Relaxed structures: KRbLi2ZrTe4

In KRbLi2ZrTe4, every Li atom was replaced by Na, Cu or Ag. Each began in the structure of KRbLi2ZrTe4, and the atoms and the lattice relaxed within its symmetry.

KRbLi2ZrTe4 (P2), relaxed in HSE06 (our DFT code):
{"group": "P2", "cell": {"a": 6.652, "b": 6.629, "c": 7.964, "beta": 112.85}, "sites": [["K", "1d", 0.5, 0.7597, 0.5], ["Li", "1a", 0, 0.9973, 0], ["Li", "1c", 0.5, 0.498, 0], ["Rb", "1b", 0, 0.2563, 0.5], ["Te", "2e", 0.1633, 0.7588, 0.7884], ["Te", "2e", 0.36, 0.2367, 0.2111], ["Zr", "1c", 0.5, 0.9977, 0]]}

KRbLi2ZrTe4 (P2), relaxed in SG4 (VASP):
{"group": "P2", "cell": {"a": 6.55, "b": 6.539, "c": 7.796, "beta": 113.8}, "sites": [["K", "1d", 0.5, 0.7555, 0.5], ["Li", "1a", 0, 0.9988, 0], ["Li", "1c", 0.5, 0.4987, 0], ["Rb", "1b", 0, 0.2548, 0.5], ["Te", "2e", 0.1531, 0.756, 0.7837], ["Te", "2e", 0.3619, 0.2409, 0.2164], ["Zr", "1c", 0.5, 0.9983, 0]]}

KRbNa2ZrTe4 (P2), unstable to distortion according to a learned potential, relaxed in PBEsol (our DFT code):
{"group": "P2", "cell": {"a": 7.122, "b": 7.071, "c": 7.893, "beta": 111.92}, "sites": [["K", "1d", 0.5, 0.7902, 0.5], ["Na", "1a", 0, 0.9766, 0], ["Na", "1c", 0.5, 0.4972, 0], ["Rb", "1b", 0, 0.2519, 0.5], ["Te", "2e", 0.1929, 0.7805, 0.7643], ["Te", "2e", 0.3698, 0.2127, 0.2231], ["Zr", "1c", 0.5, 0.9978, 0]]}

KRbNa2ZrTe4 (P2), unstable to distortion according to a learned potential, relaxed in r2SCAN (our DFT code):
{"group": "P2", "cell": {"a": 7.219, "b": 7.14, "c": 8.022, "beta": 110.78}, "sites": [["K", "1d", 0.5, 0.7964, 0.5], ["Na", "1a", 0, 0.975, 0], ["Na", "1c", 0.5, 0.4962, 0], ["Rb", "1b", 0, 0.2531, 0.5], ["Te", "2e", 0.2001, 0.7794, 0.7707], ["Te", "2e", 0.362, 0.2118, 0.2159], ["Zr", "1c", 0.5, 0.9968, 0]]}

KRbNa2ZrTe4 (P2), unstable to distortion according to a learned potential, relaxed in SG4 (VASP):
{"group": "P2", "cell": {"a": 7.141, "b": 7.172, "c": 7.942, "beta": 112.18}, "sites": [["K", "1d", 0.5, 0.7985, 0.5], ["Na", "1a", 0, 0.9777, 0], ["Na", "1c", 0.5, 0.4976, 0], ["Rb", "1b", 0, 0.2409, 0.5], ["Te", "2e", 0.1933, 0.7822, 0.766], ["Te", "2e", 0.3717, 0.2116, 0.2215], ["Zr", "1c", 0.5, 0.9978, 0]]}

KRbCu2ZrTe4 (P2), relaxed in PBEsol (our DFT code):
{"group": "P2", "cell": {"a": 6.114, "b": 6.113, "c": 7.828, "beta": 112.85}, "sites": [["Cu", "1a", 0, 0.0005, 0], ["Cu", "1c", 0.5, 0.4997, 0], ["K", "1d", 0.5, 0.7576, 0.5], ["Rb", "1b", 0, 0.2449, 0.5], ["Te", "2e", 0.1341, 0.7374, 0.7924], ["Te", "2e", 0.3422, 0.2617, 0.2082], ["Zr", "1c", 0.5, 0.9992, 0]]}

KRbCu2ZrTe4 (P2), relaxed in r2SCAN (our DFT code):
{"group": "P2", "cell": {"a": 6.205, "b": 6.203, "c": 7.989, "beta": 112.65}, "sites": [["Cu", "1a", 0, 0.0005, 0], ["Cu", "1c", 0.5, 0.4997, 0], ["K", "1d", 0.5, 0.7554, 0.5], ["Rb", "1b", 0, 0.2474, 0.5], ["Te", "2e", 0.1387, 0.7405, 0.7946], ["Te", "2e", 0.3439, 0.2584, 0.2059], ["Zr", "1c", 0.5, 0.9991, 0]]}

KRbCu2ZrTe4 (P2), relaxed in SG4 (VASP):
{"group": "P2", "cell": {"a": 6.119, "b": 6.117, "c": 7.823, "beta": 112.9}, "sites": [["Cu", "1a", 0, 0.0005, 0], ["Cu", "1c", 0.5, 0.4996, 0], ["K", "1d", 0.5, 0.7594, 0.5], ["Rb", "1b", 0, 0.2434, 0.5], ["Te", "2e", 0.1336, 0.7367, 0.7927], ["Te", "2e", 0.3417, 0.2623, 0.208], ["Zr", "1c", 0.5, 0.9991, 0]]}

KRbAg2ZrTe4 (P2), relaxed in PBEsol (our DFT code):
{"group": "P2", "cell": {"a": 6.401, "b": 6.392, "c": 7.886, "beta": 113.13}, "sites": [["Ag", "1a", 0, 0.0003, 0], ["Ag", "1c", 0.5, 0.4994, 0], ["K", "1d", 0.5, 0.7522, 0.5], ["Rb", "1b", 0, 0.2544, 0.5], ["Te", "2e", 0.1457, 0.7537, 0.7766], ["Te", "2e", 0.3638, 0.2439, 0.224], ["Zr", "1c", 0.5, 0.9985, 0]]}

KRbAg2ZrTe4 (P2), relaxed in r2SCAN (our DFT code):
{"group": "P2", "cell": {"a": 6.513, "b": 6.5, "c": 8.059, "beta": 112.7}, "sites": [["Ag", "1a", 0, 0.0001, 0], ["Ag", "1c", 0.5, 0.4991, 0], ["K", "1d", 0.5, 0.7526, 0.5], ["Rb", "1b", 0, 0.2561, 0.5], ["Te", "2e", 0.1523, 0.7568, 0.7795], ["Te", "2e", 0.3646, 0.2401, 0.221], ["Zr", "1c", 0.5, 0.9982, 0]]}

KRbAg2ZrTe4 (P2), relaxed in SG4 (VASP):
{"group": "P2", "cell": {"a": 6.406, "b": 6.401, "c": 7.885, "beta": 113.27}, "sites": [["Ag", "1a", 0, 0.0002, 0], ["Ag", "1c", 0.5, 0.4993, 0], ["K", "1d", 0.5, 0.7541, 0.5], ["Rb", "1b", 0, 0.2528, 0.5], ["Te", "2e", 0.1451, 0.7535, 0.7769], ["Te", "2e", 0.3639, 0.2441, 0.2237], ["Zr", "1c", 0.5, 0.9985, 0]]}
